Relaxed surfaces of LaZr2N3 (P-3m1)

Miller indices refer to the conventional cell with roughly a = 3.4 Å, c = 8.4 Å. A slab's termination, or an adsorbate's site, needn't be the most stable one. Unless it was free, the lattice is the bulk crystal's, which may come from another functional.

A (10-12) slab (5 La, 15 N and 10 Zr atoms), relaxed in r2SCAN:
30
Lattice="3.3237 0 0 0 10.3505 0 0 0 25.6303" pbc="T T F"
N 1.662 5.067 7.882
La 0 7.226 7.966
N 1.662 1.96 8.134
Zr 0 3.67 8.116
N 1.662 9.253 8.164
Zr 0 0.363 8.275
N 0 3.56 10.22
N 0 0.39 10.416
Zr 1.662 2.058 10.437
La 1.662 5.606 10.425
Zr 1.662 9.03 10.456
N 0 7.582 10.567
N 1.662 1.899 12.632
Zr 0 0.412 12.78
La 0 3.947 12.815
N 1.662 9.122 12.815
Zr 0 7.481 12.85
N 1.662 5.994 12.998
N 0 0.311 15.063
La 1.662 2.287 15.205
Zr 1.662 5.836 15.194
N 0 7.504 15.214
Zr 1.662 9.214 15.175
N 0 4.334 15.41
Zr 0 7.53 17.356
Zr 0 4.223 17.514
N 1.662 5.933 17.496
N 1.662 8.991 17.466
La 0 0.667 17.664
N 1.662 2.826 17.748

A (0001) slab (4 La, 12 N and 8 Zr atoms), relaxed in r2SCAN:
24
Lattice="3.3237 0 0 0 5.7568 0 0 0 32.8437" pbc="T T F"
La 0 5.564 8.089
N 1.662 0.862 9.546
N 0 3.91 9.712
Zr 0 1.926 10.685
Zr 1.662 4.736 10.847
N 0 0.027 12.123
N 1.662 2.848 12.113
Zr 1.662 0.976 13.463
Zr 0 3.834 13.491
N 0 1.915 14.611
N 1.662 4.791 14.614
La 0 0 16.419
La 1.662 2.878 16.425
N 1.662 0.963 18.233
N 0 3.844 18.23
Zr 0 1.902 19.381
Zr 1.662 4.801 19.353
N 0 0.03 20.731
N 1.662 2.851 20.72
Zr 0 3.899 21.997
Zr 1.662 0.952 22.159
N 1.662 4.725 23.132
N 0 2.017 23.297
La 1.662 3.072 24.755

A (10-13) slab (12 La, 36 N and 24 Zr atoms), relaxed in r2SCAN:
72
Lattice="6.6474 0 0 1.6619 12.1885 0 0 0 27.8284" pbc="T T F"
La 6.638 0.553 7.741
N 1.563 2.083 8.461
N 5.082 2.086 8.453
Zr 3.323 3.376 8.778
Zr 6.649 3.589 8.853
N 1.687 5.032 8.956
N 4.965 5.029 8.97
Zr 3.32 6.657 9.257
Zr 6.648 6.728 9.277
N 1.663 8.105 9.312
N 4.981 8.105 9.286
La 3.33 10.107 9.709
La 6.632 10.128 9.721
N 1.665 12.125 10.237
N 4.986 12.097 10.457
Zr 1.702 1.336 10.567
Zr 4.953 1.347 10.584
N 3.324 3.041 10.883
N 6.647 3.061 10.906
Zr 1.672 4.679 11.249
Zr 4.971 4.686 11.253
N 3.323 6.198 11.308
N 6.646 6.205 11.322
La 1.661 8.172 11.899
La 4.986 8.169 11.89
N 3.324 10.088 12.432
N 6.647 10.091 12.428
Zr 1.662 11.566 12.529
Zr 4.985 11.533 12.606
N 1.649 0.986 12.899
N 4.997 0.979 12.899
Zr 3.319 2.592 13.177
Zr 6.653 2.606 13.208
N 1.662 4.085 13.366
N 4.989 4.082 13.357
La 3.324 6.074 13.916
La 6.647 6.067 13.913
N 1.662 8.056 14.463
N 4.982 8.059 14.471
Zr 3.318 9.535 14.62
Zr 6.652 9.549 14.651
N 1.675 11.156 14.93
N 4.974 11.163 14.93
Zr 4.986 0.608 15.222
Zr 1.662 0.575 15.3
N 3.324 2.05 15.401
N 6.648 2.053 15.396
La 1.663 3.969 15.929
La 4.985 3.972 15.938
N 3.325 5.936 16.506
N 6.648 5.943 16.52
Zr 1.651 7.462 16.579
Zr 5 7.455 16.576
N 3.324 9.08 16.922
N 6.647 9.1 16.945
Zr 5.018 10.794 17.244
Zr 1.621 10.805 17.262
N 4.985 0.044 17.371
N 1.658 0.016 17.592
La 3.34 2.014 18.107
La 6.641 2.034 18.12
N 1.661 4.036 18.517
N 4.99 4.036 18.542
Zr 3.323 5.413 18.551
Zr 6.651 5.484 18.571
N 1.637 7.109 18.872
N 5.007 7.112 18.859
Zr 3.322 8.552 18.975
Zr 6.648 8.765 19.051
N 1.761 10.058 19.367
N 4.889 10.055 19.376
La 3.333 11.588 20.088

A (10-11) slab (10 La, 30 N and 20 Zr atoms), relaxed in r2SCAN:
60
Lattice="6.6474 0 0 1.6619 9.0707 0 0 0 29.2883" pbc="T T F"
La 1.666 7.868 6.864
N 3.191 6.797 8.078
N 6.783 6.796 8.074
Zr 4.987 5.626 8.763
Zr 1.661 5.452 8.909
N 3.356 4.045 9.315
N 6.616 4.044 9.313
Zr 1.657 2.543 9.906
Zr 4.987 2.609 9.869
N 3.32 1.15 10.207
N 6.651 1.175 10.229
La 3.319 8.251 10.287
La 6.65 8.278 10.276
N 1.662 6.207 10.846
N 4.986 6.234 10.763
Zr 3.338 4.816 11.498
Zr 6.633 4.817 11.496
N 1.663 3.194 11.944
N 4.983 3.198 11.931
Zr 3.324 1.558 12.441
Zr 6.647 1.551 12.443
N 1.662 0.183 12.89
N 4.985 0.181 12.885
La 1.66 7.264 13.228
La 4.987 7.27 13.208
N 3.326 5.277 13.683
N 6.646 5.279 13.691
Zr 1.662 3.857 14.154
Zr 4.986 3.858 14.157
N 3.324 2.25 14.644
N 6.647 2.253 14.644
Zr 1.661 0.647 15.134
Zr 4.985 0.646 15.131
N 1.66 8.297 15.606
N 4.987 8.295 15.597
La 3.325 6.31 16.061
La 6.646 6.304 16.08
N 1.662 4.321 16.398
N 4.986 4.323 16.403
Zr 6.648 2.946 16.847
Zr 3.324 2.952 16.845
N 1.661 1.31 17.344
N 4.988 1.306 17.358
Zr 1.647 8.759 17.79
Zr 5 8.758 17.792
N 3.324 7.367 18.442
N 6.647 7.34 18.525
La 1.667 5.323 19.001
La 4.983 5.296 19.012
N 3.32 3.328 19.06
N 6.651 3.354 19.082
Zr 4.984 1.895 19.419
Zr 1.667 1.961 19.383
N 3.356 0.46 19.976
N 6.616 0.459 19.974
Zr 3.324 8.122 20.379
Zr 6.646 7.948 20.526
N 1.795 6.777 21.21
N 4.85 6.779 21.214
La 3.32 5.706 22.424

A (10-12) slab (4 La, 12 N and 8 Zr atoms), relaxed in RPBE:
24
Lattice="3.3516 0 0 0 10.4102 0 0 0 23.2769" pbc="T T F"
N 1.676 5.116 7.915
La 0 7.286 7.934
N 1.676 1.966 8.129
Zr 0 3.653 8.138
N 1.676 9.272 8.15
Zr 0 0.359 8.307
N 0 3.559 10.218
N 0 0.372 10.416
La 1.676 5.59 10.446
N 0 7.566 10.444
Zr 1.676 2.03 10.503
Zr 1.676 9.072 10.503
Zr 0 0.418 12.774
N 1.676 1.924 12.833
La 0 3.9 12.831
Zr 0 7.46 12.774
N 1.676 9.118 12.861
N 1.676 5.931 13.059
Zr 1.676 9.131 14.97
N 0 0.218 15.127
Zr 1.676 5.837 15.139
N 0 7.524 15.148
La 1.676 2.204 15.343
N 0 4.374 15.362

A (10-12) slab with H added as an adsorbate (1 H, 8 La, 24 N and 16 Zr atoms), relaxed in RPBE with the first 24 atoms held:
49
Lattice="6.7033 0 0 0 10.4102 0 0 0 23.2769" pbc="T T F"
N 1.676 5.116 6.665
N 5.027 5.116 6.665
La 0 7.286 6.684
La 3.352 7.286 6.684
N 1.676 1.966 6.879
N 5.027 1.966 6.879
Zr 0 3.653 6.888
Zr 3.352 3.653 6.888
N 1.676 9.272 6.9
N 5.027 9.272 6.9
Zr 0 0.359 7.057
Zr 3.352 0.359 7.057
N 0 3.559 8.968
N 3.352 3.559 8.968
N 0 0.372 9.166
N 3.352 0.372 9.166
La 1.676 5.59 9.196
La 5.027 5.59 9.196
N 0 7.566 9.194
N 3.352 7.566 9.194
Zr 1.676 2.03 9.253
Zr 5.027 2.03 9.253
Zr 1.676 9.072 9.253
Zr 5.027 9.072 9.253
Zr 0 0.426 11.542
Zr 3.352 0.43 11.53
Zr 0 7.454 11.522
Zr 3.352 7.451 11.522
N 1.681 1.916 11.624
N 5.023 1.916 11.624
La 0 3.882 11.589
La 3.352 3.872 11.6
N 1.676 9.113 11.621
N 5.027 9.113 11.621
N 1.677 5.927 11.81
N 5.026 5.927 11.81
Zr 1.677 9.122 13.721
Zr 5.027 9.122 13.721
N 0 0.18 13.798
N 3.352 0.217 13.902
Zr 1.672 5.834 13.885
Zr 5.031 5.834 13.885
N 0 7.516 13.892
N 3.352 7.516 13.884
N 0 4.393 14.041
N 3.352 4.356 14.113
La 1.634 2.191 14.279
La 5.07 2.191 14.279
H 0 2.083 15.978

A (10-12) slab with H added as an adsorbate (1 H, 8 La, 24 N and 16 Zr atoms), relaxed in RPBE with the first 24 atoms held:
49
Lattice="6.7033 0 0 0 10.4102 0 0 0 23.2769" pbc="T T F"
N 1.676 5.116 6.665
N 5.027 5.116 6.665
La 0 7.286 6.684
La 3.352 7.286 6.684
N 1.676 1.966 6.879
N 5.027 1.966 6.879
Zr 0 3.653 6.888
Zr 3.352 3.653 6.888
N 1.676 9.272 6.9
N 5.027 9.272 6.9
Zr 0 0.359 7.057
Zr 3.352 0.359 7.057
N 0 3.559 8.968
N 3.352 3.559 8.968
N 0 0.372 9.166
N 3.352 0.372 9.166
La 1.676 5.59 9.196
La 5.027 5.59 9.196
N 0 7.566 9.194
N 3.352 7.566 9.194
Zr 1.676 2.03 9.253
Zr 5.027 2.03 9.253
Zr 1.676 9.072 9.253
Zr 5.027 9.072 9.253
Zr 0.012 0.397 11.543
Zr 3.339 0.397 11.543
Zr 0.023 7.472 11.54
Zr 3.329 7.472 11.54
N 1.676 1.914 11.629
N 5.027 1.912 11.582
La 0.007 3.889 11.586
La 3.345 3.889 11.586
N 1.676 9.109 11.641
N 5.027 9.111 11.619
N 1.676 5.928 11.825
N 5.027 5.934 11.82
Zr 5.027 9.136 13.721
N 3.406 0.237 13.771
N 6.649 0.237 13.771
Zr 1.676 5.81 13.905
Zr 5.027 5.835 13.887
N 0.006 7.518 13.907
N 3.345 7.518 13.907
Zr 1.676 9.122 13.921
La 5.027 2.206 14.085
N 3.356 4.352 14.103
N 6.699 4.352 14.103
La 1.676 2.065 14.205
H 1.676 10.042 15.74
